Relaxed point defects in Na15Sn4Al7Mg4O30 (C2)

Each is one defect in a periodic cell, named by the atoms that it adds and removes. Nearby atoms may have rearranged, and its site needn't be the most stable one. Unless it was free, the lattice is the bulk crystal's, which may come from another functional.

F in place of one O atom (Al21FMg12Na45O89Sn12, charge -1), loosely relaxed in r2SCAN:
180
Lattice="-6.9161 0 5.3477 -8.6404 0 -5.3409 -0.8621 -22.5419 -5.3443" pbc="T T T"
O -8.605 -20.926 -9.63
Na -7.777 -22.458 -8.012
Na -10.362 -20.89 -8.007
Na -7.773 -19.439 -8
Na -10.359 -18.042 -7.995
Na -7.746 -16.554 -8
Na -10.403 -15.195 -7.956
Na -8.024 -13.593 -7.85
O -9.424 -10.585 -6.455
O -14.64 -22.365 -6.407
O -9.452 -22.369 -6.411
O -4.266 -22.36 -6.413
O -12.129 -20.937 -6.387
O -6.94 -20.921 -6.389
O -12.038 -15.338 -6.424
O -7.031 -12.099 -6.387
O -9.599 -7.498 -6.425
O -9.501 -19.551 -6.321
O -4.324 -19.536 -6.314
O -12.089 -18.142 -6.347
O -6.895 -18.097 -6.334
O -9.526 -16.738 -6.347
O -6.849 -15.229 -6.343
O -9.534 -13.485 -6.313
Mg -11.219 -10.578 -5.371
Mg -6.045 -10.574 -5.372
Sn -8.635 -9.034 -5.358
Mg -8.638 -5.999 -5.36
Al -8.639 -2.96 -5.351
Sn -11.23 -22.479 -5.341
Sn -6.044 -22.469 -5.344
Al -13.823 -20.91 -5.331
Al -8.636 -20.904 -5.339
Al -3.452 -20.901 -5.338
Al -11.226 -19.443 -5.334
Al -6.045 -19.432 -5.33
Al -13.817 -18.046 -5.326
Al -8.633 -18.028 -5.325
Al -3.454 -18.029 -5.323
Al -11.223 -16.643 -5.32
Al -6.052 -16.64 -5.302
Mg -13.805 -15.226 -5.274
Mg -8.674 -15.179 -5.282
Mg -3.442 -15.169 -5.319
Sn -6.047 -13.62 -5.331
Al -8.656 -12.082 -5.298
Sn -11.334 -13.578 -5.2
O -2.581 -19.541 -4.353
O -13.01 -22.379 -4.268
O -7.821 -22.368 -4.272
O -2.639 -22.365 -4.274
O -10.33 -20.937 -4.288
O -5.147 -20.924 -4.289
O -12.954 -19.567 -4.344
O -7.759 -19.548 -4.349
O -15.566 -18.106 -4.31
O -10.359 -18.137 -4.319
O -5.184 -18.106 -4.306
O -12.91 -16.79 -4.299
O -7.707 -16.739 -4.287
O -2.543 -16.724 -4.32
O -2.609 -13.49 -4.258
O -5.07 -12.088 -4.298
O -13.04 -10.621 -4.315
O -7.771 -10.562 -4.272
O -10.404 -8.878 -4.286
O -5.216 -8.896 -4.292
O -7.665 -7.499 -4.305
O -10.425 -6.036 -4.279
O -5.239 -6.047 -4.288
O -7.812 -4.359 -4.275
O -10.263 -2.957 -4.288
O -7.839 -1.505 -4.268
O -10.394 -15.339 -4.204
O -5.24 -15.204 -4.23
O -7.794 -13.5 -4.229
O -10.132 -11.901 -4.218
F -13.39 -14.093 -3.649
Na -4.374 -10.498 -2.782
Na -9.502 -22.466 -2.669
Na -4.318 -22.462 -2.67
Na -12.097 -20.901 -2.665
Na -6.908 -20.898 -2.664
Na -9.501 -19.47 -2.665
Na -4.309 -19.473 -2.662
Na -12.083 -18.074 -2.651
Na -4.331 -16.635 -2.655
Na -9.525 -13.628 -2.685
Na -12.128 -12.145 -2.714
Na -6.917 -12.04 -2.694
Na -14.681 -10.626 -2.686
Na -12.087 -9.096 -2.699
Na -1.727 -9.063 -2.679
Na -6.923 -9.028 -2.697
Na -9.504 -7.466 -2.689
Na -4.318 -7.452 -2.693
Na -12.099 -6.035 -2.683
Na -6.913 -6.024 -2.691
Na -9.505 -4.501 -2.683
Na -4.319 -4.499 -2.685
Na -12.1 -2.912 -2.677
Na -6.914 -2.91 -2.678
Na -9.511 -1.473 -2.676
Na -4.326 -1.473 -2.681
Na -6.903 -18.065 -2.644
Na -9.467 -16.638 -2.639
Na -12.033 -15.289 -2.576
Na -6.897 -15.176 -2.649
Na -4.274 -13.632 -2.627
Na -1.816 -12.026 -2.621
Na -9.46 -10.559 -2.642
O -3.648 -11.849 -1.249
O -8.559 -15.194 -1.073
O -11.19 -13.517 -1.054
O -8.73 -12.102 -1.054
O -11.177 -10.627 -1.091
O -6.057 -10.536 -1.137
O -13.779 -8.908 -1.1
O -8.608 -8.901 -1.094
O -3.426 -8.858 -1.094
O -11.336 -7.51 -1.086
O -6.158 -7.489 -1.076
O -13.766 -6.041 -1.091
O -8.582 -6.042 -1.089
O -3.396 -6.031 -1.089
O -11.195 -4.359 -1.088
O -6.01 -4.354 -1.088
O -0.824 -4.353 -1.092
O -13.932 -2.958 -1.066
O -8.746 -2.96 -1.069
O -3.56 -2.955 -1.071
O -11.173 -1.506 -1.079
O -5.986 -1.499 -1.081
O -8.674 -20.919 -1.041
O -6.057 -19.543 -0.971
O -8.638 -18.101 -0.998
O -11.283 -16.726 -0.973
O -6.112 -16.727 -0.985
O -5.94 -13.49 -1.015
Al -5.186 -11.935 -0.206
Sn -7.777 -22.471 0.003
Al -7.776 -19.431 0.016
Al -7.785 -16.64 0.022
Sn -7.75 -13.611 0.026
Al -10.364 -12.106 -0.002
Mg -7.788 -10.558 -0.002
Sn -10.374 -9.034 -0.026
Sn -5.182 -9.002 -0.021
Al -12.964 -7.518 -0.024
Al -7.783 -7.511 -0.012
Al -2.583 -7.508 -0.016
Mg -10.37 -6.002 -0.015
Mg -5.183 -5.988 -0.009
Sn -12.963 -4.472 -0.01
Sn -7.778 -4.47 -0.01
Sn -2.59 -4.465 -0.011
Al -10.371 -2.964 -0.006
Al -5.184 -2.957 -0.008
Mg -12.964 -1.439 0
Mg -7.777 -1.437 -0.004
Mg -2.591 -1.433 -0.006
O -6.753 -12.064 1.013
O -9.406 -7.512 1.046
O -7.057 -15.237 1.094
O -9.56 -10.604 1.05
O -6.952 -8.902 1.057
O -4.219 -7.497 1.056
O -6.974 -6.044 1.065
O -9.544 -4.363 1.07
O -4.358 -4.353 1.069
O -11.995 -2.966 1.057
O -6.809 -2.961 1.053
O -9.567 -1.51 1.077
O -4.38 -1.501 1.074
Na -6.048 -7.482 2.66
Na -8.64 -6.035 2.658
Na -6.053 -4.502 2.662
Na -8.644 -2.914 2.664
Na -6.051 -1.475 2.661
O -7.716 -1.498 4.262

F in place of one O atom (Al21FMg12Na45O89Sn12, atomic moments summing to 0.8 μB), loosely relaxed in r2SCAN:
180
Lattice="-6.9161 0 5.3477 -8.6404 0 -5.3409 -0.8621 -22.5419 -5.3443" pbc="T T T"
O -8.611 -20.903 -9.643
Na -7.78 -22.457 -8.018
Na -10.367 -20.889 -8.017
Na -7.777 -19.453 -8.021
Na -10.364 -18.052 -8.015
Na -7.765 -16.61 -8.014
Na -10.382 -15.204 -8.01
O -9.457 -22.35 -6.415
O -14.643 -22.348 -6.414
O -4.27 -22.347 -6.418
O -12.131 -20.907 -6.391
O -6.943 -20.903 -6.397
O -12.092 -18.095 -6.352
O -6.895 -18.084 -6.362
O -9.538 -16.716 -6.369
O -12.035 -15.259 -6.437
O -6.825 -15.203 -6.425
O -9.445 -13.489 -6.402
O -7.004 -12.091 -6.403
O -9.44 -10.614 -6.426
O -9.614 -7.519 -6.411
O -9.505 -19.526 -6.332
O -4.322 -19.518 -6.33
Mg -13.835 -15.213 -5.372
Mg -6.039 -10.564 -5.35
Sn -11.236 -22.469 -5.346
Sn -6.049 -22.461 -5.35
Al -13.829 -20.897 -5.342
Al -8.639 -20.896 -5.349
Al -3.456 -20.893 -5.349
Al -11.231 -19.436 -5.346
Al -6.045 -19.429 -5.348
Al -13.824 -18.032 -5.341
Al -8.633 -18.028 -5.347
Al -3.453 -18.022 -5.347
Al -11.22 -16.65 -5.341
Al -6.039 -16.641 -5.345
Mg -8.623 -15.191 -5.33
Mg -3.451 -15.168 -5.345
Sn -11.172 -13.62 -5.314
Sn -6.038 -13.611 -5.346
Al -8.619 -12.069 -5.324
Mg -11.232 -10.57 -5.332
Sn -8.643 -9.033 -5.347
Mg -8.645 -5.999 -5.349
Al -8.645 -2.957 -5.349
O -12.96 -19.523 -4.36
O -7.768 -19.522 -4.367
O -2.585 -19.517 -4.367
O -13.016 -22.35 -4.276
O -7.828 -22.349 -4.28
O -2.644 -22.347 -4.283
O -10.339 -20.908 -4.3
O -5.153 -20.901 -4.301
O -15.561 -18.081 -4.33
O -10.369 -18.103 -4.336
O -5.183 -18.084 -4.333
O -12.917 -16.705 -4.324
O -7.701 -16.718 -4.329
O -2.534 -16.703 -4.335
O -5.251 -15.201 -4.259
O -7.794 -13.505 -4.261
O -2.624 -13.5 -4.261
O -5.07 -12.096 -4.282
O -13.055 -10.639 -4.279
O -7.804 -10.601 -4.275
O -10.412 -8.914 -4.269
O -5.222 -8.921 -4.272
O -7.675 -7.519 -4.288
O -10.434 -6.053 -4.274
O -5.248 -6.055 -4.276
O -7.82 -4.362 -4.268
O -10.268 -2.957 -4.288
O -7.843 -1.494 -4.268
O -10.38 -15.309 -4.234
O -10.183 -11.992 -4.246
F -13.291 -13.547 -4.013
Na -9.508 -22.458 -2.675
Na -4.321 -22.455 -2.676
Na -12.1 -20.888 -2.675
Na -6.916 -20.89 -2.674
Na -9.508 -19.46 -2.676
Na -4.319 -19.46 -2.675
Na -12.091 -18.054 -2.673
Na -6.909 -18.067 -2.673
Na -9.478 -16.635 -2.659
Na -4.322 -16.628 -2.681
Na -12.068 -15.206 -2.661
Na -6.915 -15.191 -2.679
Na -9.502 -13.636 -2.682
Na -4.308 -13.641 -2.654
Na -12.075 -12.05 -2.675
Na -6.916 -12.045 -2.686
Na -1.751 -12.034 -2.661
Na -14.691 -10.606 -2.659
Na -9.475 -10.569 -2.654
Na -4.334 -10.575 -2.692
Na -12.098 -9.061 -2.669
Na -1.729 -9.06 -2.67
Na -6.918 -9.046 -2.68
Na -9.512 -7.473 -2.677
Na -4.327 -7.473 -2.679
Na -12.103 -6.034 -2.673
Na -6.92 -6.031 -2.678
Na -9.515 -4.5 -2.676
Na -4.327 -4.5 -2.68
Na -12.105 -2.91 -2.676
Na -6.922 -2.909 -2.674
Na -9.516 -1.47 -2.676
Na -4.329 -1.47 -2.68
Na -14.814 -13.644 -2.581
O -8.556 -15.193 -1.078
O -11.19 -13.504 -1.076
O -8.741 -12.098 -1.059
O -3.637 -12.044 -1.05
O -11.171 -10.624 -1.075
O -6.033 -10.581 -1.103
O -13.79 -8.921 -1.081
O -8.612 -8.916 -1.079
O -3.43 -8.921 -1.076
O -11.343 -7.521 -1.064
O -6.16 -7.512 -1.065
O -13.774 -6.054 -1.076
O -8.589 -6.055 -1.076
O -3.404 -6.056 -1.077
O -11.204 -4.362 -1.081
O -6.018 -4.361 -1.084
O -0.832 -4.361 -1.086
O -13.939 -2.958 -1.063
O -8.755 -2.959 -1.064
O -3.568 -2.958 -1.068
O -11.18 -1.495 -1.081
O -5.992 -1.493 -1.082
O -8.675 -20.902 -1.048
O -6.056 -19.522 -0.983
O -8.636 -18.083 -1.013
O -11.281 -16.703 -1.012
O -6.112 -16.714 -1.021
O -5.976 -13.487 -1.024
Al -5.258 -11.98 -0.082
Sn -7.78 -22.464 -0.003
Al -7.779 -19.429 0
Al -7.782 -16.642 0.001
Sn -7.777 -13.608 0.014
Al -10.369 -12.092 0.001
Mg -7.805 -10.547 0
Sn -10.377 -9.033 -0.002
Sn -5.192 -9.015 -0.002
Al -12.97 -7.513 -0.004
Al -7.786 -7.508 -0.001
Al -2.594 -7.514 -0.004
Mg -10.376 -5.998 -0.001
Mg -5.191 -5.991 -0.003
Sn -12.971 -4.471 -0.002
Sn -7.785 -4.469 -0.004
Sn -2.598 -4.469 -0.007
Al -10.378 -2.957 -0.003
Al -5.19 -2.957 -0.007
Mg -12.969 -1.431 -0.002
Mg -7.783 -1.431 -0.005
Mg -2.596 -1.43 -0.008
O -6.823 -12.061 1.046
O -6.991 -15.204 1.083
O -9.573 -10.62 1.074
O -6.957 -8.918 1.073
O -9.408 -7.521 1.062
O -4.222 -7.519 1.064
O -6.98 -6.052 1.071
O -9.55 -4.361 1.076
O -4.364 -4.36 1.074
O -12.001 -2.959 1.059
O -6.813 -2.957 1.054
O -9.572 -1.496 1.077
O -4.385 -1.493 1.072
Na -6.057 -7.477 2.67
Na -8.649 -6.03 2.671
Na -6.059 -4.499 2.667
Na -8.649 -2.91 2.668
Na -6.055 -1.471 2.661
O -7.722 -1.493 4.261
